Relaxed structures: GaAs0.25Sb0.75/GaSb on GaAs0.25Sb0.75(001)

Each layer is strained to the substrate's lattice, and an alloy is one quasirandom cell.

A superlattice of the two layers (As6Ga48Sb42), relaxed in r2SCAN:
96
Lattice="8.4782 0 0 0 8.4782 0 0 0 36.6093" pbc="T T T"
Ga 0.003 4.245 0.679
Ga 4.235 4.214 0.73
Ga 4.133 0.023 0.819
Ga 0.098 8.474 0.778
Sb 6.376 0.011 2.247
Sb 2.096 4.232 2.245
Sb 6.382 4.223 2.245
As 2.093 0.018 2.26
Ga 2.029 2.036 3.736
Ga 2.11 6.456 3.683
Ga 6.465 2.112 3.814
Ga 6.361 6.359 3.762
As 0.022 2.1 5.226
Sb 4.231 2.102 5.217
Sb 0.015 6.37 5.273
Sb 4.219 6.375 5.269
Ga 0.002 0.118 6.714
Ga 0.018 4.114 6.695
Ga 4.241 0.03 6.798
Ga 4.227 4.208 6.77
Sb 2.102 0.054 8.295
Sb 6.378 0.054 8.297
Sb 2.105 4.178 8.294
Sb 6.376 4.185 8.295
Ga 2.103 6.355 9.737
Ga 6.375 6.372 9.765
Ga 2.119 2.116 9.929
Ga 6.357 2.104 9.946
As 0.016 2.102 11.294
As 4.221 2.101 11.297
Sb 0.017 6.37 11.296
Sb 4.222 6.37 11.292
Ga 0.004 4.132 12.691
Ga 4.232 4.118 12.714
Ga 0.085 0.101 12.765
Ga 4.145 0.116 12.787
As 2.098 0.071 14.227
Sb 6.37 0.06 14.24
Sb 2.103 4.198 14.243
Sb 6.373 4.177 14.242
Ga 2.113 6.476 15.608
Ga 6.357 6.362 15.692
Ga 2.032 2.035 15.769
Ga 6.459 2.113 15.865
Sb 0.018 6.381 17.201
Sb 4.215 6.383 17.207
As 0.028 2.097 17.257
Sb 4.222 2.098 17.265
Ga 0.002 0.086 18.705
Ga 0.03 4.153 18.662
Ga 4.208 4.25 18.753
Ga 4.24 8.469 18.801
Sb 6.38 4.229 20.239
Sb 2.097 0.01 20.301
Sb 6.384 0.014 20.297
Sb 2.096 4.229 20.296
Ga 6.36 2.136 21.837
Ga 6.389 6.346 21.811
Ga 2.091 6.358 21.835
Ga 2.119 2.12 21.855
Sb 4.244 2.124 23.392
Sb 8.475 2.125 23.397
Sb 4.245 6.355 23.352
Sb 8.473 6.355 23.406
Ga 8.476 0.003 24.945
Ga 4.24 4.25 24.931
Ga 4.242 8.469 24.927
Ga 0 4.237 24.951
Sb 2.124 4.241 26.49
Sb 6.355 4.241 26.49
Sb 2.124 8.477 26.491
Sb 6.355 8.477 26.49
Ga 2.122 2.123 28.045
Ga 6.356 2.12 28.039
Ga 2.12 6.355 28.046
Ga 6.358 6.358 28.039
Sb 4.244 2.125 29.596
Sb 8.474 2.125 29.599
Sb 4.244 6.353 29.593
Sb 8.473 6.354 29.594
Ga 4.24 -0.001 31.133
Ga 8.477 8.475 31.142
Ga 4.254 4.24 31.157
Ga 8.462 4.243 31.164
Sb 2.123 4.244 32.688
Sb 6.353 4.243 32.748
Sb 2.125 8.473 32.683
Sb 6.353 8.474 32.689
Ga 2.12 2.119 34.222
Ga 2.135 6.359 34.243
Ga 6.357 2.089 34.27
Ga 6.343 6.391 34.287
Sb 0.022 2.096 35.793
Sb 4.215 2.096 35.8
Sb 0.022 6.385 35.788
Sb 4.217 6.38 35.848
